Relaxed point defects in YSc5N6 (C2/m)

Each is one defect in a periodic cell, named by the atoms that it adds and removes. Nearby atoms may have rearranged, and its site needn't be the most stable one. Unless it was free, the lattice is the bulk crystal's, which may come from another functional.

Y in place of one N atom (N35Sc30Y7, charge +6), loosely relaxed in r2SCAN:
72
Lattice="-8.4003 -4.8507 0.0001 -8.4003 4.8507 0.0001 3.7282 0 -10.5496" pbc="T T T"
Sc -4.674 -1.587 -10.508
Sc -1.88 3.224 -10.538
N -0.828 -1.636 -9.267
N 1.731 -0.07 -9.288
N -6.507 -1.605 -9.166
N -9.399 0.025 -9.184
N -6.52 1.669 -9.19
N -0.913 1.667 -9.212
N -3.717 3.203 -9.199
N -3.808 -3.112 -9.057
N -3.778 -0.004 -9.146
Sc -6.062 -3.396 -8.248
Sc -2.436 -1.41 -8.185
Sc -11.151 -0.136 -7.964
Sc -5.69 0.193 -8.012
Sc -8.418 -1.597 -7.913
Sc -0.026 0.014 -7.915
Sc -8.382 1.647 -7.932
Sc -2.809 1.65 -7.903
Sc -5.633 3.213 -7.912
Y -4.142 -2.688 -6.944
N -1.842 -0.007 -6.656
N -7.469 -3.164 -6.65
N -10.312 -1.631 -6.61
N -7.392 -0.006 -6.606
N -13.026 0.106 -6.626
N -4.711 1.664 -6.618
N -10.446 1.761 -6.592
N -7.509 3.194 -6.632
Y -6.544 -4.824 -5.274
Sc -9.344 -3.229 -5.262
Sc -0.935 -1.59 -5.254
Y -9.349 0.032 -5.282
Sc -6.557 1.627 -5.286
Sc -3.739 3.222 -5.267
Y -3.704 0.107 -5.195
Sc -6.717 -1.567 -5.115
Sc -12 1.449 -4.665
N -5.558 -3.14 -3.976
N -5.669 -0.013 -3.955
N -2.791 1.648 -3.971
N -8.398 -1.651 -3.937
N -2.788 -1.655 -3.913
N -0.069 0.029 -3.941
N -8.398 1.675 -3.922
N -5.573 3.21 -3.928
N -11.201 -0.099 -3.798
Sc -4.709 1.651 -2.663
Sc -7.469 3.227 -2.665
Sc -7.495 -3.21 -2.594
Sc -10.25 -1.639 -2.604
Sc -4.704 -1.595 -2.608
Sc -13.111 -0.102 -2.551
Sc -7.486 0.035 -2.61
Sc -1.846 0.012 -2.634
Sc -10.156 1.644 -2.528
N -3.687 0.018 -1.383
N -6.575 1.679 -1.357
N -9.366 -3.193 -1.338
N -12.181 -1.675 -1.344
N -6.568 -1.661 -1.324
N -14.881 0.023 -1.336
N -9.269 0.009 -1.325
N -12.185 1.667 -1.327
N -9.347 3.2 -1.322
Sc -2.805 -1.62 -0.073
Y -5.593 0.064 -0.086
Sc -13.974 1.606 -0.073
Sc -2.892 1.614 -0.147
Y -16.785 -0.002 -0.027
Y -11.221 -0.001 -0.02
Sc -8.382 1.651 -0.008

Y in place of one N atom (N35Sc30Y7, charge +5, atomic moments summing to 0.6 μB), loosely relaxed in r2SCAN:
72
Lattice="-8.4003 -4.8507 0.0001 -8.4003 4.8507 0.0001 3.7282 0 -10.5496" pbc="T T T"
Sc -4.677 -1.584 -10.533
Sc -4.661 1.64 -10.541
N -0.847 -1.622 -9.259
N 1.732 -0.048 -9.277
N -6.531 -1.611 -9.198
N -9.404 0.018 -9.19
N -3.774 0.018 -9.183
N -6.522 1.665 -9.182
N -0.918 1.671 -9.218
N -3.714 3.195 -9.208
N -3.787 -3.116 -9.102
Sc -6.074 -3.352 -8.233
Sc -2.465 -1.373 -8.169
Sc -11.135 -0.193 -7.983
Sc -5.675 0.135 -7.969
Sc -8.431 -1.596 -7.917
Sc -0.022 0.018 -7.915
Sc -8.385 1.648 -7.916
Sc -2.81 1.645 -7.909
Sc -5.629 3.206 -7.905
Y -4.062 -2.812 -6.981
N -7.485 -3.17 -6.654
N -1.832 0.004 -6.657
N -10.306 -1.641 -6.617
N -13.027 0.017 -6.62
N -7.427 0.019 -6.61
N -10.384 1.743 -6.591
N -4.712 1.67 -6.613
N -7.507 3.201 -6.626
Y -6.542 -4.822 -5.271
Sc -9.35 -3.223 -5.252
Sc -0.928 -1.59 -5.256
Y -9.352 0.031 -5.273
Sc -6.559 1.636 -5.282
Sc -3.751 3.217 -5.267
Sc -6.662 -1.552 -5.158
Y -3.728 0.067 -5.22
Sc -12.018 1.487 -4.64
N -2.787 1.658 -3.97
N -5.568 -3.157 -3.94
N -2.775 -1.65 -3.894
N -8.386 -1.65 -3.949
N -5.672 0.002 -3.938
N -0.067 0.023 -3.94
N -8.399 1.678 -3.915
N -5.581 3.217 -3.922
N -11.211 -0.078 -3.79
Sc -4.709 1.659 -2.672
Sc -7.47 3.229 -2.659
Sc -7.492 -3.205 -2.61
Sc -10.252 -1.64 -2.614
Sc -4.706 -1.589 -2.587
Sc -7.482 0.038 -2.62
Sc -1.852 0.016 -2.638
Sc -13.118 -0.087 -2.549
Sc -10.156 1.65 -2.523
N -3.69 0.026 -1.385
N -6.577 1.688 -1.356
N -9.367 -3.188 -1.339
N -12.184 -1.666 -1.346
N -6.569 -1.656 -1.33
N -14.888 0.019 -1.329
N -9.273 0.015 -1.327
N -12.189 1.68 -1.314
N -9.347 3.206 -1.318
Sc -2.804 -1.614 -0.058
Y -5.596 0.072 -0.087
Sc -13.985 1.61 -0.058
Sc -2.888 1.625 -0.147
Y -8.395 -4.846 -0.02
Y -11.222 0.009 -0.014
Sc -5.605 3.224 -0.002

Sc in place of one N atom (N35Sc31Y6, charge +4), relaxed in r2SCAN:
72
Lattice="-8.4003 -4.8507 0.0001 -8.4003 4.8507 0.0001 3.7282 0 -10.5496" pbc="T T T"
Y -4.693 4.824 -10.539
N -0.918 -1.664 -9.204
N -6.564 -1.642 -9.239
N -9.365 -0.04 -9.215
N -3.789 -0.021 -9.199
N 1.763 -0.018 -9.207
N -6.532 1.635 -9.184
N -0.921 1.638 -9.225
N -3.719 3.123 -9.216
N -3.737 -3.235 -9.137
Sc -6.02 -3.184 -8.095
Sc -11.015 -0.369 -8.114
Sc -2.643 -1.408 -8.022
Sc -5.671 3.113 -7.957
Sc -8.439 -1.655 -7.918
Sc -5.642 -0.014 -7.913
Sc -0.022 -0.027 -7.922
Sc -8.408 1.607 -7.909
Sc -2.828 1.58 -7.911
Sc -3.82 -3.4 -7.145
N -7.542 -3.21 -6.633
N -10.301 -1.704 -6.639
N -4.751 -1.734 -6.589
N -7.435 -0.025 -6.621
N -1.83 -0.016 -6.631
N -10.326 1.667 -6.593
N -4.705 1.657 -6.611
N -7.492 3.172 -6.616
Y -9.368 -0.015 -5.271
Y -3.75 -0.037 -5.267
Sc -6.55 1.602 -5.283
Sc -0.94 1.591 -5.261
Sc -6.572 -1.621 -5.25
Y 1.833 -0.005 -5.245
Sc -3.717 3.138 -5.203
Sc -9.316 3.226 -5.244
Sc -12.109 1.676 -4.749
N -5.595 -3.213 -3.874
N -8.396 -1.683 -3.933
N -11.266 -0.025 -3.864
N -5.67 -0.025 -3.924
N -0.05 -0.024 -3.946
N -8.395 1.647 -3.924
N -2.792 1.644 -3.949
N -5.574 3.178 -3.949
N -2.753 -1.649 -3.849
Sc -7.483 -0.016 -2.656
Sc -4.696 1.602 -2.677
Sc -7.489 -3.231 -2.614
Sc -10.261 -1.659 -2.639
Sc -13.106 -0.064 -2.587
Sc -1.867 -0.008 -2.616
Sc -10.199 1.624 -2.553
Sc -7.479 3.198 -2.642
Sc -4.725 -1.608 -2.535
N -12.185 -1.692 -1.351
N -3.695 -0.011 -1.359
N -6.572 1.651 -1.357
N -9.369 -3.209 -1.337
N -6.578 -1.69 -1.322
N -14.894 -0.024 -1.323
N -9.271 -0.017 -1.329
N -12.191 1.665 -1.303
N -9.362 3.171 -1.316
Sc -2.867 1.593 -0.093
Sc -5.598 3.159 -0.097
Sc -8.416 -1.617 -0.021
Y -11.214 -0.016 -0.035
Y -5.613 0.011 -0.036
Sc -14.002 1.589 -0.019
Sc -8.403 1.587 -0.012
Sc -11.22 3.21 -0.009

Sc in place of one N atom (N35Sc31Y6, charge +6), loosely relaxed in r2SCAN:
72
Lattice="-8.4003 -4.8507 0.0001 -8.4003 4.8507 0.0001 3.7282 0 -10.5496" pbc="T T T"
Sc -4.682 -1.577 -10.517
N 1.744 -0.033 -9.261
N -6.517 -1.605 -9.181
N -0.854 -1.627 -9.245
N -9.393 0.025 -9.185
N -3.783 0.003 -9.152
N -6.527 1.671 -9.184
N -0.915 1.666 -9.213
N -3.716 3.196 -9.207
N -3.806 -3.117 -9.035
Sc -6.029 -3.35 -8.201
Sc -2.479 -1.401 -8.149
Sc -11.125 -0.202 -7.992
Sc -5.687 0.178 -8.007
Sc -8.411 -1.6 -7.914
Sc -0.02 0.017 -7.915
Sc -2.81 1.643 -7.903
Sc -8.386 1.655 -7.93
Sc -5.635 3.21 -7.911
Sc -3.995 -2.914 -7.038
N -1.841 0.001 -6.653
N -7.474 -3.156 -6.639
N -10.307 -1.637 -6.615
N -7.397 0.001 -6.608
N -13.005 0.092 -6.624
N -4.714 1.663 -6.619
N -10.458 1.751 -6.591
N -7.508 3.198 -6.625
Y -6.543 -4.815 -5.27
Y -9.35 0.03 -5.28
Sc -6.554 1.627 -5.284
Sc -0.95 1.623 -5.27
Sc -3.745 3.218 -5.27
Sc -0.933 -1.583 -5.245
Y -3.712 0.083 -5.211
Sc -6.703 -1.569 -5.131
Sc -12.025 1.491 -4.705
N -5.567 -3.137 -3.959
N -5.668 -0.01 -3.952
N -2.798 1.646 -3.972
N -8.397 -1.648 -3.943
N -2.786 -1.647 -3.9
N -0.072 0.026 -3.943
N -8.401 1.678 -3.926
N -5.569 3.217 -3.93
N -11.216 -0.06 -3.807
Sc -4.708 1.65 -2.668
Sc -7.47 3.232 -2.668
Sc -7.497 -3.208 -2.592
Sc -10.256 -1.63 -2.612
Sc -4.708 -1.59 -2.598
Sc -13.111 -0.086 -2.56
Sc -7.485 0.037 -2.618
Sc -1.857 0.02 -2.627
Sc -10.17 1.654 -2.538
N -3.689 0.021 -1.373
N -6.578 1.684 -1.358
N -9.365 -3.18 -1.34
N -12.18 -1.669 -1.349
N -6.572 -1.661 -1.319
N -14.883 0.025 -1.331
N -9.271 0.012 -1.328
N -12.187 1.683 -1.311
N -9.351 3.209 -1.315
Sc -2.81 -1.605 -0.062
Y -5.598 0.064 -0.081
Sc -13.976 1.61 -0.064
Sc -2.887 1.621 -0.127
Y -8.39 -4.844 -0.019
Y -11.224 0.004 -0.023
Sc -8.388 1.654 -0.012
Sc -5.603 3.218 -0.008

Sc in place of one N atom (N35Sc31Y6, charge +5, atomic moments summing to 0.5 μB), loosely relaxed in r2SCAN:
72
Lattice="-8.4003 -4.8507 0.0001 -8.4003 4.8507 0.0001 3.7282 0 -10.5496" pbc="T T T"
Sc -4.683 -1.578 -10.537
N -6.538 -1.609 -9.198
N -0.866 -1.616 -9.235
N -9.397 0.02 -9.19
N -3.779 0.027 -9.183
N 1.746 -0.014 -9.246
N -6.523 1.666 -9.177
N -0.921 1.672 -9.219
N -3.716 3.192 -9.211
N -3.787 -3.115 -9.075
Sc -6.024 -3.313 -8.174
Sc -2.508 -1.372 -8.132
Sc -11.115 -0.238 -8.002
Sc -5.669 0.129 -7.977
Sc -8.421 -1.603 -7.921
Sc -0.021 0.023 -7.915
Sc -2.811 1.634 -7.911
Sc -8.387 1.653 -7.921
Sc -5.634 3.208 -7.91
Sc -3.934 -2.986 -7.072
N -7.499 -3.165 -6.643
N -10.307 -1.645 -6.619
N -13.011 0.047 -6.624
N -7.416 0.008 -6.609
N -1.83 0.016 -6.65
N -10.407 1.745 -6.595
N -4.713 1.667 -6.615
N -7.504 3.2 -6.624
Y -6.539 -4.816 -5.271
Sc -9.351 -3.225 -5.258
Y -9.355 0.03 -5.275
Sc -6.556 1.628 -5.286
Sc -3.75 3.217 -5.264
Sc -6.661 -1.57 -5.16
Sc -0.926 -1.583 -5.248
Y -3.729 0.046 -5.234
Sc -12.053 1.526 -4.712
N -2.794 1.654 -3.972
N -5.578 -3.163 -3.913
N -8.388 -1.647 -3.95
N -2.778 -1.648 -3.886
N -5.669 -0.005 -3.943
N -0.066 0.021 -3.941
N -8.402 1.683 -3.92
N -5.578 3.217 -3.927
N -11.229 -0.039 -3.811
Sc -4.703 1.657 -2.672
Sc -7.472 3.23 -2.658
Sc -7.493 -3.201 -2.604
Sc -10.262 -1.631 -2.622
Sc -4.707 -1.591 -2.582
Sc -13.118 -0.072 -2.561
Sc -7.485 0.037 -2.626
Sc -1.858 0.019 -2.633
Sc -10.177 1.657 -2.539
N -3.686 0.026 -1.372
N -6.576 1.686 -1.359
N -9.369 -3.175 -1.335
N -12.183 -1.661 -1.349
N -6.574 -1.653 -1.322
N -14.889 0.024 -1.323
N -9.275 0.017 -1.331
N -12.191 1.691 -1.298
N -9.354 3.211 -1.312
Y -5.598 0.064 -0.078
Sc -2.879 1.632 -0.123
Y -8.401 -4.842 -0.015
Sc -5.583 -3.233 -0.05
Sc -2.806 -1.605 -0.048
Y -11.223 0.012 -0.021
Sc -8.393 1.642 -0.004
Sc -5.602 3.219 -0.022
